Relaxed structures from a DFT study of a regular Zn-O bond near the interface of amorphous HfO2 on amorphous InGaZnO4

They can include metastable forms and reference structures, such as a clean host or a free molecule. Learned potentials proposed many of the starting structures, and made any amorphous part.

A reaction's end (Ga20H2Hf40In20O161Zn20), relaxed in r2SCAN:
263
Lattice="11 0 0 0 11 0 0 0 26.3517" pbc="T T T"
O 7.901 1.05 0.057
O 6.068 8.4 0.092
In 1.735 9.326 0.235
O 5.202 0.086 0.471
O 4.377 5.719 0.45
Ga 0.855 4.352 0.726
O 3.443 8.275 0.681
In 9.551 2.154 0.92
O 10.364 5.598 0.867
Zn 5.247 2.025 1.013
O 0.216 7.966 1.124
O 7.625 9.776 1.532
Zn 6.983 7.5 1.585
O 7.179 5.426 1.693
In 4.846 9.569 1.826
O 0.751 10.294 1.845
In 1.882 1.043 1.923
In 9.697 9.574 1.858
O 0.747 2.843 1.984
O 1.835 5.376 1.986
Zn 7.281 0.597 2.069
O 3.662 2.145 2.191
Ga 8.994 5.505 2.22
In 3.639 6.598 2.232
O 8.79 7.453 2.289
O 6.647 2.416 2.361
Ga 0.651 6.778 2.48
O 9.279 0.819 2.628
O 9.221 3.654 2.64
O 5.368 7.745 2.777
O 3.205 10.443 2.84
Zn 2.937 3.771 2.861
Zn 6.207 4.199 2.906
O 1.988 7.829 3.131
O 4.511 4.848 3.439
O 5.841 10.86 3.373
O 10.454 5.926 3.629
Ga 1.614 9.614 3.573
Zn 4.234 0.94 3.719
In 0.091 3.842 3.8
Zn 8.152 2.446 3.882
O 10.339 9.273 3.917
O 1.222 0.612 4.088
O 7.668 5.959 4.532
In 9.116 7.59 4.502
In 10.185 0.356 4.585
O 1.987 3.975 4.552
In 5.791 7.165 4.743
Ga 6.832 10.364 4.81
O 3.67 6.774 4.899
O 6.751 3.24 5.047
O 7.291 8.639 4.959
O 8.155 0.666 5.194
O 10.139 2.601 5.152
O 3.727 1.748 5.383
O 2.045 9.403 5.432
In 3.66 4.753 5.514
Ga 7.255 4.781 5.894
In 2.013 0.621 6.08
Zn 5.41 2.142 6.098
Ga 2.984 7.958 6.08
O 5.949 0.08 6.274
O 5.629 5.579 6.29
O 9.906 7.485 6.454
O 10.952 10.737 6.473
O 4.747 8.445 6.642
Zn 0.386 8.777 6.7
Ga 10.586 2.989 6.906
Ga 7.713 0.929 7.061
O 0.078 4.714 7.243
O 1.812 7.346 7.339
O 8.32 4.821 7.397
Ga 4.873 10.11 7.421
O 3.282 4.369 7.517
Ga 9.757 6.011 7.497
O 0.974 1.905 7.57
O 6.448 2.179 7.74
Zn 5.575 6.963 7.673
O 3.15 10.72 7.666
O 9.162 2.119 7.763
Zn 1.733 5.508 7.987
O 8.457 10.514 7.957
In 10.365 0.324 8.438
O 7.178 7.248 8.666
O 0.611 9.468 8.732
In 7.77 3.371 8.963
O 5.761 10.369 8.972
Zn 2.013 2.285 9.104
O 4.481 6.38 9.123
Ga 4.215 4.481 9.193
O 10.299 6.463 9.241
In 7.562 9.18 9.228
Ga 2.359 10.002 9.202
Zn 5.465 1.292 9.465
O 3.933 2.643 9.548
Ga 10.919 8.156 9.849
O 3.599 8.852 9.911
O 6.099 4.453 9.976
O 2.368 5.319 9.985
O 2.056 0.484 10.183
O 9.982 0.819 10.389
O 7.075 1.905 10.411
Ga 3.135 7.053 10.375
O 9.316 8.79 10.408
In 6.298 6.579 10.512
O 8.984 3.886 10.628
Ga 9.603 5.613 10.74
O 1.335 2.773 10.905
O 1.374 7.783 10.921
O 6.479 8.772 11.061
Ga 4.804 9.661 11.126
O 4.822 0.513 11.236
Zn 0.556 0.59 11.471
In 8.228 0.624 11.549
In 3.302 1.887 11.531
Ga 1.688 4.439 11.572
O 8.151 6.343 11.603
Zn 6.79 3.388 11.741
O 4.491 6.699 11.695
O 10.991 5.214 11.89
O 3.442 3.991 12.163
In 8.631 8.319 12.416
In 9.854 3.256 12.539
H 5.712 0.315 12.599
O 1.038 10.092 12.715
Ga 1.16 8.269 12.768
O 4.103 9.281 12.824
O 9.036 10.264 12.783
Ga 4.431 5.326 12.871
O 7.986 2.212 12.985
O 10.882 1.585 13.149
O 6.143 4.556 13.162
O 6.45 10.959 13.166
O 10.492 7.545 13.266
O 2.811 1.269 13.427
O 2.081 6.734 13.417
O 1.144 3.981 13.642
Zn 7.673 5.87 13.738
Zn 5.759 8.914 13.72
O 7.208 7.736 13.797
Zn 2.844 10.37 13.835
Zn 10.482 10.693 13.91
O 9.38 4.714 13.999
Hf 0.249 5.804 14.121
Hf 1.414 2.204 14.487
Hf 7.242 1.091 14.744
O 4.356 5.722 14.712
O 1.812 8.809 14.878
O 5.542 2.344 15.194
Hf 3.013 7.225 15.291
Hf 5.649 4.334 15.44
O 8.793 10.995 15.359
O 0.579 0.314 15.501
O 4.703 8.627 15.533
H 4.172 9.502 15.632
O 7.335 5.272 15.69
O 8.363 2.506 15.783
O 1.702 5.762 15.808
O 10.258 6.08 15.917
O 3.27 10.746 15.942
O 2.807 2.643 15.952
O 0.035 2.808 15.963
O 6.014 10.934 15.97
Hf 9.197 4.343 16.188
Hf 9.877 1.183 16.532
Hf 4.432 1.27 16.595
Hf 1.317 9.773 16.706
O 7.629 7.897 16.947
O 2.475 7.872 17.216
O 10.861 8.29 17.165
Hf 6.149 9.231 17.154
O 5.364 4.41 17.373
Hf 0.648 6.446 17.454
Hf 1.715 3.339 17.567
O 10.877 4.382 17.688
O 10.347 10.622 17.791
O 8.316 4.646 17.973
O 5.219 7.572 18.02
O 5.825 1.574 18.094
Hf 6.796 6.15 18.162
Hf 9.098 8.704 18.169
O 9.264 1.944 18.33
O 3.431 2.309 18.351
O 7.626 10.143 18.381
O 2.227 10.347 18.359
O 2.111 5.163 18.577
O 4.97 10.089 18.638
O 0.946 1.989 18.759
Hf 3.546 8.561 19.039
Hf 5.216 3.303 19.184
Hf 9.797 3.729 19.293
O 10.601 6.255 19.321
O 8.146 7.203 19.288
Hf 9.833 0.425 19.671
O 5.842 5.353 19.729
O 1.685 7.821 19.739
Hf 6.295 0.358 19.782
Hf 2.571 0.861 19.76
O 10.016 9.138 19.956
O 6.832 2.564 20.223
Hf 1.377 5.811 20.385
O 4.562 1.319 20.452
O 8.636 4.757 20.528
O 0.6 0.214 20.686
O 0.377 4.102 20.732
O 4.277 7.656 20.693
O 2.983 9.96 20.659
O 8.155 0.118 20.764
O 9.73 2.192 20.789
O 4.158 3.883 20.815
Hf 9.267 6.634 20.956
Hf 0.824 9.152 21.095
O 2.28 2.081 21.423
O 6.012 9.994 21.494
Hf 4.674 5.771 21.595
Hf 7.537 3.604 21.798
O 0.154 7.064 21.777
Hf 0.394 2.315 21.915
O 7.965 7.843 21.887
O 2.547 5.963 21.994
O 6.506 5.258 22.301
Hf 4.201 9.259 22.289
Hf 4.131 2.383 22.355
Hf 7.931 9.803 22.359
O 2.106 8.703 22.646
O 10.115 9.595 22.565
O 4.016 0.258 22.868
O 6.172 2.463 22.915
O 8.932 5.602 22.864
O 5.102 7.422 23.119
O 4.156 4.327 23.232
O 8.741 2.905 23.276
O 0.61 0.861 23.47
Hf 1.533 6.975 23.473
O 0.429 3.455 23.557
Hf 7.245 6.761 23.588
O 8.526 0.154 23.973
O 7.279 8.807 24.096
O 3.276 2.16 24.331
Hf 9.687 4.438 24.387
Hf 10.399 10.449 24.381
O 3.976 9.29 24.534
O 6.127 0.332 24.577
Hf 7.335 1.999 24.59
O 0.084 6.045 24.607
O 2.946 6.347 24.719
Hf 4.131 0.267 24.89
O 5.894 5.856 24.902
O 0.609 8.648 24.892
Hf 1.209 2.075 25.03
Hf 3.992 4.355 25.197
O 8.488 6.379 25.256
Hf 4.574 7.424 25.336
O 8.224 3.624 25.624
O 5.564 3.082 25.76
Hf 7.26 10.032 25.789
O 10.805 0.806 25.938
O 10.731 3.334 25.937
Hf 10.151 7.301 25.874
O 9.299 9.278 25.902
O 2.247 3.71 26.029
O 2.386 0.402 26.122
Zn 6.81 4.81 26.262

A reaction's end (Ga20H2Hf40In20O161Zn20), relaxed in HSE06:
263
Lattice="11 0 0 0 11 0 0 0 26.3517" pbc="T T T"
O 7.895 1.079 0.068
O 6.051 8.426 0.116
In 1.72 9.33 0.239
O 4.357 5.737 0.44
O 5.195 0.098 0.482
Ga 0.861 4.338 0.719
O 3.427 8.29 0.67
In 9.57 2.13 0.908
O 10.394 5.615 0.879
Zn 5.233 2.034 1.009
O 0.193 7.978 1.126
O 7.665 9.79 1.522
Zn 6.967 7.477 1.577
O 7.184 5.414 1.674
In 4.846 9.564 1.807
In 1.885 1.037 1.906
In 9.701 9.533 1.864
O 0.742 10.296 1.857
O 0.76 2.837 1.985
O 1.838 5.366 1.986
Zn 7.274 0.601 2.065
O 3.643 2.148 2.201
Ga 8.999 5.504 2.204
In 3.625 6.611 2.2
O 8.77 7.437 2.309
O 6.6 2.412 2.399
Ga 0.64 6.765 2.46
O 9.235 3.666 2.617
O 9.255 0.88 2.668
O 5.349 7.743 2.773
O 3.208 10.442 2.812
Zn 2.945 3.779 2.885
Zn 6.193 4.216 2.892
O 1.975 7.821 3.114
O 5.855 10.832 3.39
O 4.505 4.878 3.463
O 10.457 5.92 3.627
Ga 1.641 9.615 3.555
Zn 4.244 0.929 3.695
Zn 8.166 2.452 3.847
In 0.097 3.844 3.781
O 10.281 9.276 3.921
O 1.218 0.599 4.091
O 7.647 5.958 4.535
In 9.096 7.578 4.506
In 10.19 0.349 4.581
O 1.985 3.993 4.574
In 5.783 7.153 4.729
Ga 6.839 10.348 4.832
O 3.675 6.819 4.921
O 7.268 8.617 4.979
O 6.795 3.234 5.067
O 8.176 0.626 5.234
O 10.171 2.626 5.16
O 3.748 1.686 5.392
O 2.067 9.424 5.409
In 3.624 4.822 5.528
Ga 7.247 4.792 5.901
In 2.025 0.599 6.067
Zn 5.445 2.125 6.051
Ga 2.99 8 6.097
O 5.975 0.054 6.319
O 5.623 5.593 6.301
O 9.89 7.47 6.453
O 10.96 10.71 6.477
O 4.734 8.44 6.708
Zn 0.367 8.759 6.73
Ga 10.602 3.017 6.908
Ga 7.737 0.929 7.074
O 1.797 7.395 7.333
O 0.054 4.727 7.376
O 8.312 4.847 7.406
O 0.982 1.902 7.543
O 3.281 4.512 7.544
Ga 4.874 10.107 7.451
Ga 9.741 6.047 7.558
O 6.464 2.187 7.721
Zn 5.543 6.943 7.718
O 3.141 10.696 7.682
O 9.177 2.132 7.755
Zn 1.715 5.585 8.049
O 8.454 10.552 8.055
In 10.393 0.338 8.406
O 7.179 7.25 8.676
O 0.587 9.474 8.797
In 7.788 3.402 8.941
O 5.744 10.338 9.024
Zn 1.988 2.292 9.097
Ga 4.187 4.527 9.235
Ga 2.341 9.996 9.216
O 4.506 6.423 9.268
O 10.256 6.582 9.299
In 7.584 9.152 9.253
Zn 5.481 1.39 9.373
O 3.896 2.69 9.506
O 6.1 4.456 9.978
Ga 10.909 8.244 10.013
O 3.567 8.874 9.989
O 2.378 5.384 10.07
O 2.066 0.482 10.198
O 10.094 0.872 10.348
O 7.12 1.912 10.343
In 6.325 6.563 10.531
Ga 3.13 7.097 10.528
O 9.298 8.923 10.549
O 8.972 3.912 10.63
Ga 9.601 5.636 10.76
O 1.324 2.79 10.888
Ga 4.897 9.762 10.978
O 4.838 0.622 11.094
O 1.374 7.83 11.052
O 6.475 8.743 11.055
In 8.375 0.696 11.402
Zn 0.614 0.559 11.527
In 3.26 1.878 11.501
Ga 1.678 4.429 11.611
O 8.161 6.39 11.587
Zn 6.863 3.389 11.718
O 10.976 5.203 11.896
O 4.531 6.735 11.885
O 3.457 3.934 12.119
H 5.564 0.765 12.282
In 9.909 3.249 12.526
In 8.605 8.387 12.507
O 0.422 9.954 12.598
O 4.354 9.514 12.791
O 8.032 2.193 12.909
Ga 4.453 5.2 12.894
Ga 1.048 8.289 12.938
O 8.402 10.427 12.966
O 5.889 0.53 13.235
O 10.83 1.547 13.159
O 6.172 4.512 13.161
O 2.678 1.053 13.303
O 10.393 7.469 13.35
H 5.379 10.683 13.319
O 2.012 6.695 13.453
Zn 5.482 8.149 13.46
O 1.141 3.905 13.585
Zn 7.746 5.781 13.73
O 7.22 7.611 13.79
Zn 10.239 10.714 13.906
O 9.393 4.636 14.008
Hf 0.229 5.726 14.147
Zn 3.159 10.312 14.123
Hf 1.442 2.105 14.479
Hf 7.37 1.022 14.678
O 4.242 5.529 14.71
O 1.853 8.845 14.75
O 5.673 2.333 15.26
Hf 2.982 7.153 15.288
O 4.723 8.206 15.313
O 8.931 10.939 15.401
O 0.658 0.323 15.506
Hf 5.654 4.292 15.474
O 8.445 2.427 15.737
O 7.342 5.232 15.685
O 1.648 5.674 15.837
O 2.873 2.616 15.867
O 0.117 2.805 15.94
O 10.211 6.043 15.919
O 6.1 10.869 15.861
O 3.33 10.741 16.039
Hf 9.173 4.307 16.217
Hf 9.992 1.182 16.564
Hf 4.518 1.252 16.587
Hf 1.313 9.763 16.724
Hf 5.827 9.048 16.791
O 7.505 8.067 16.96
O 10.808 8.283 17.148
O 2.401 7.877 17.151
O 5.389 4.389 17.405
Hf 1.753 3.365 17.486
Hf 0.593 6.431 17.453
O 10.873 4.358 17.66
O 10.48 10.631 17.815
O 5.082 7.44 17.946
O 8.299 4.655 17.983
O 5.852 1.516 18.098
Hf 9.043 8.784 18.148
Hf 6.736 6.143 18.206
O 9.335 1.995 18.305
O 3.474 2.308 18.281
O 2.256 10.297 18.361
O 5.087 9.962 18.527
O 2.094 5.166 18.558
O 7.962 10.424 18.585
O 1.036 2.011 18.687
Hf 3.537 8.534 19.035
Hf 5.215 3.248 19.186
O 8.132 7.223 19.23
Hf 9.823 3.784 19.311
O 10.59 6.16 19.329
Hf 9.673 0.429 19.646
Hf 2.554 0.87 19.705
O 1.667 7.796 19.705
Hf 6.312 0.281 19.763
O 5.841 5.337 19.76
O 9.99 9.01 19.974
O 6.833 2.546 20.208
O 4.553 1.3 20.4
Hf 1.375 5.786 20.377
O 8.636 4.792 20.547
O 0.526 0.198 20.626
O 2.989 9.95 20.63
O 0.411 4.059 20.737
O 4.257 7.63 20.682
O 9.708 2.21 20.753
O 4.161 3.855 20.813
O 8.107 0.194 20.937
Hf 9.258 6.694 20.924
Hf 0.796 9.15 21.048
O 2.271 2.023 21.407
O 5.99 9.938 21.456
Hf 4.666 5.747 21.614
Hf 7.527 3.588 21.767
O 0.158 7.046 21.755
Hf 0.378 2.254 21.878
O 7.925 7.84 21.885
O 2.542 5.949 21.989
Hf 4.126 2.352 22.335
O 6.501 5.236 22.318
Hf 4.184 9.243 22.263
Hf 7.9 9.793 22.394
O 2.079 8.704 22.612
O 10.075 9.571 22.58
O 4.038 0.244 22.857
O 6.164 2.455 22.909
O 8.938 5.632 22.869
O 5.085 7.409 23.106
O 8.732 2.893 23.241
O 4.141 4.303 23.227
Hf 1.531 6.978 23.448
O 0.6 0.832 23.461
O 0.407 3.404 23.535
Hf 7.246 6.746 23.579
O 8.513 0.131 24.022
O 7.25 8.789 24.12
O 3.256 2.127 24.314
Hf 9.692 4.425 24.34
Hf 10.399 10.427 24.377
O 3.964 9.285 24.514
O 6.123 0.331 24.589
Hf 7.336 1.996 24.567
O 0.092 6.034 24.588
O 2.948 6.359 24.704
Hf 4.128 0.255 24.879
O 5.886 5.873 24.905
O 0.617 8.645 24.896
Hf 1.199 2.073 25.003
Hf 3.982 4.371 25.186
O 8.493 6.384 25.262
Hf 4.571 7.439 25.322
O 8.215 3.632 25.561
O 5.542 3.105 25.768
Hf 7.278 10.039 25.791
O 10.806 0.806 25.93
O 10.721 3.338 25.937
Hf 10.159 7.287 25.855
O 9.307 9.26 25.893
O 2.24 3.704 26.007
O 2.381 0.383 26.126
Zn 6.82 4.803 26.234

A reaction's end (Ga20H2Hf40In20O161Zn20), relaxed in HSE06:
263
Lattice="11 0 0 0 11 0 0 0 26.3517" pbc="T T T"
O 7.925 1.074 0.058
O 6.068 8.418 0.097
In 1.727 9.333 0.242
O 4.355 5.742 0.445
O 5.209 0.093 0.486
Ga 0.842 4.34 0.727
O 3.434 8.294 0.674
In 9.592 2.111 0.94
O 10.373 5.604 0.86
Zn 5.238 2.032 1.028
O 0.197 7.973 1.127
O 7.663 9.781 1.512
Zn 6.975 7.479 1.575
O 7.183 5.409 1.685
In 4.846 9.565 1.815
In 1.887 1.029 1.93
In 9.702 9.546 1.869
O 0.75 10.289 1.853
O 0.75 2.826 1.984
O 1.83 5.368 1.979
Zn 7.281 0.593 2.058
O 3.646 2.135 2.207
Ga 8.997 5.493 2.205
In 3.628 6.604 2.217
O 8.778 7.435 2.297
O 6.628 2.402 2.393
Ga 0.642 6.765 2.464
O 9.277 0.825 2.65
O 9.233 3.648 2.631
O 5.357 7.741 2.764
O 3.209 10.429 2.83
Zn 2.939 3.774 2.862
Zn 6.212 4.2 2.922
O 1.98 7.817 3.109
O 4.505 4.859 3.438
O 5.853 10.831 3.372
O 10.454 5.91 3.616
Ga 1.63 9.603 3.563
Zn 4.245 0.919 3.714
In 0.094 3.836 3.795
Zn 8.16 2.437 3.878
O 10.304 9.261 3.918
O 1.221 0.585 4.092
O 7.658 5.952 4.532
In 9.101 7.572 4.498
In 10.189 0.337 4.585
O 1.986 3.987 4.55
In 5.79 7.16 4.722
Ga 6.841 10.352 4.813
O 3.676 6.796 4.894
O 7.28 8.622 4.954
O 10.165 2.592 5.149
O 6.761 3.24 5.055
O 8.167 0.645 5.205
O 3.735 1.689 5.393
O 2.033 9.386 5.419
In 3.644 4.792 5.5
Ga 7.245 4.784 5.898
In 2.012 0.597 6.074
Zn 5.418 2.13 6.094
Ga 2.989 7.967 6.084
O 5.962 0.068 6.275
O 5.624 5.594 6.27
O 9.906 7.448 6.437
O 10.949 10.72 6.47
O 4.74 8.45 6.646
Zn 0.38 8.752 6.687
Ga 10.603 2.965 6.905
Ga 7.72 0.919 7.064
O 0.074 4.689 7.267
O 1.813 7.328 7.319
O 8.31 4.816 7.4
Ga 4.87 10.114 7.416
O 3.305 4.375 7.496
Ga 9.758 5.988 7.498
O 0.988 1.882 7.562
O 6.465 2.17 7.737
Zn 5.559 6.962 7.668
O 3.136 10.685 7.654
O 9.173 2.111 7.763
Zn 1.742 5.492 7.981
O 8.448 10.514 7.982
In 10.363 0.3 8.423
O 7.15 7.263 8.671
O 0.607 9.45 8.729
In 7.777 3.36 8.959
O 5.753 10.368 8.964
Zn 2.035 2.235 9.103
O 4.474 6.366 9.122
Ga 4.225 4.473 9.18
O 10.267 6.453 9.246
In 7.542 9.179 9.235
Ga 2.354 9.979 9.199
Zn 5.483 1.282 9.483
O 3.946 2.643 9.551
Ga 10.899 8.144 9.84
O 3.588 8.841 9.929
O 6.109 4.453 9.961
O 2.367 5.308 9.982
O 2.089 0.461 10.184
O 10.023 0.807 10.365
O 7.101 1.896 10.405
Ga 3.134 7.038 10.375
O 9.301 8.785 10.399
In 6.291 6.58 10.504
O 8.952 3.88 10.664
Ga 9.588 5.602 10.752
O 1.366 2.745 10.904
O 1.359 7.771 10.902
O 6.461 8.768 11.051
Ga 4.792 9.655 11.142
O 4.832 0.509 11.252
Zn 0.589 0.613 11.471
In 8.294 0.668 11.53
In 3.326 1.891 11.536
Ga 1.685 4.418 11.554
O 8.138 6.35 11.592
Zn 6.833 3.416 11.73
O 4.488 6.674 11.683
O 10.99 5.188 11.88
O 3.425 3.986 12.183
In 8.62 8.326 12.401
H 5.723 0.313 12.599
In 9.855 3.276 12.586
Ga 1.135 8.264 12.736
O 1.018 10.082 12.713
O 4.099 9.272 12.832
O 9.012 10.272 12.757
Ga 4.431 5.317 12.873
O 7.994 2.213 12.982
O 10.876 1.595 13.149
O 6.139 4.558 13.169
O 10.476 7.538 13.239
O 6.42 10.966 13.214
O 2.793 1.261 13.41
O 2.064 6.764 13.422
O 1.12 3.979 13.657
Zn 7.656 5.896 13.749
Zn 5.772 8.967 13.745
O 7.21 7.761 13.783
Zn 2.829 10.361 13.829
Zn 10.464 10.697 13.899
O 9.376 4.736 14.005
Hf 0.256 5.813 14.122
Hf 1.418 2.199 14.493
Hf 7.243 1.101 14.748
O 4.348 5.731 14.708
O 1.813 8.829 14.899
O 5.552 2.359 15.215
O 8.803 0.013 15.344
Hf 3.012 7.251 15.287
O 0.581 0.32 15.5
Hf 5.64 4.347 15.451
O 4.707 8.65 15.548
O 7.33 5.274 15.688
H 4.177 9.518 15.652
O 8.387 2.515 15.776
O 1.705 5.79 15.799
O 10.267 6.083 15.916
O 2.812 2.651 15.952
O 0.06 2.804 15.981
O 3.275 10.764 15.957
O 6.028 10.95 15.995
Hf 9.189 4.361 16.19
Hf 9.886 1.189 16.529
Hf 4.439 1.278 16.607
Hf 1.326 9.781 16.714
O 7.63 7.903 16.968
O 2.48 7.881 17.22
O 10.867 8.294 17.175
Hf 6.157 9.244 17.175
O 5.371 4.427 17.384
Hf 0.652 6.449 17.45
Hf 1.712 3.338 17.567
O 10.875 4.389 17.687
O 10.347 10.626 17.785
O 8.317 4.66 17.973
O 5.227 7.585 18.034
O 5.824 1.583 18.113
Hf 6.793 6.161 18.185
Hf 9.106 8.706 18.178
O 9.273 1.946 18.325
O 3.434 2.316 18.349
O 7.634 10.145 18.392
O 2.238 10.347 18.371
O 2.1 5.168 18.572
O 4.979 10.095 18.655
O 0.958 1.993 18.765
Hf 3.548 8.572 19.05
Hf 5.216 3.308 19.195
Hf 9.8 3.727 19.291
O 10.605 6.266 19.324
O 8.152 7.212 19.303
Hf 9.837 0.426 19.668
O 5.838 5.358 19.742
O 1.692 7.825 19.746
Hf 6.296 0.367 19.796
Hf 2.572 0.868 19.766
O 10.024 9.164 19.956
O 6.826 2.576 20.242
Hf 1.37 5.817 20.381
O 4.56 1.33 20.458
O 8.637 4.753 20.522
O 0.607 0.22 20.687
O 0.371 4.108 20.735
O 4.274 7.665 20.705
O 2.983 9.966 20.667
O 8.159 0.124 20.768
O 9.75 2.189 20.772
O 4.164 3.889 20.826
Hf 9.267 6.625 20.958
Hf 0.83 9.159 21.094
O 2.283 2.086 21.431
O 6.021 10 21.5
Hf 4.665 5.779 21.608
Hf 7.53 3.629 21.809
O 0.154 7.068 21.772
Hf 0.395 2.316 21.914
O 7.985 7.843 21.902
O 2.54 5.964 21.99
O 6.497 5.278 22.309
Hf 4.206 9.267 22.293
Hf 4.134 2.389 22.362
Hf 7.939 9.804 22.357
O 2.106 8.707 22.646
O 10.121 9.6 22.57
O 4.031 0.268 22.878
O 6.179 2.483 22.933
O 8.914 5.582 22.856
O 5.099 7.433 23.123
O 8.761 2.893 23.247
O 4.15 4.33 23.238
O 0.605 0.868 23.473
Hf 1.536 6.979 23.465
O 0.43 3.449 23.565
Hf 7.241 6.772 23.592
O 8.528 0.153 23.976
O 7.273 8.82 24.092
O 3.27 2.159 24.338
Hf 9.689 4.436 24.371
Hf 10.405 10.447 24.381
O 3.986 9.303 24.528
O 6.134 0.35 24.599
Hf 7.363 1.996 24.574
O 0.083 6.049 24.59
O 2.947 6.362 24.713
Hf 4.139 0.274 24.898
O 5.891 5.882 24.913
O 0.62 8.654 24.901
Hf 1.209 2.077 25.029
Hf 3.974 4.373 25.199
O 8.5 6.404 25.239
Hf 4.571 7.441 25.337
O 8.194 3.653 25.553
O 5.53 3.115 25.795
Hf 7.276 10.039 25.785
O 10.823 0.795 25.941
O 10.706 3.321 25.946
Hf 10.158 7.305 25.86
O 9.308 9.275 25.881
O 2.227 3.718 26.019
O 2.392 0.395 26.133
Zn 6.784 4.791 26.257
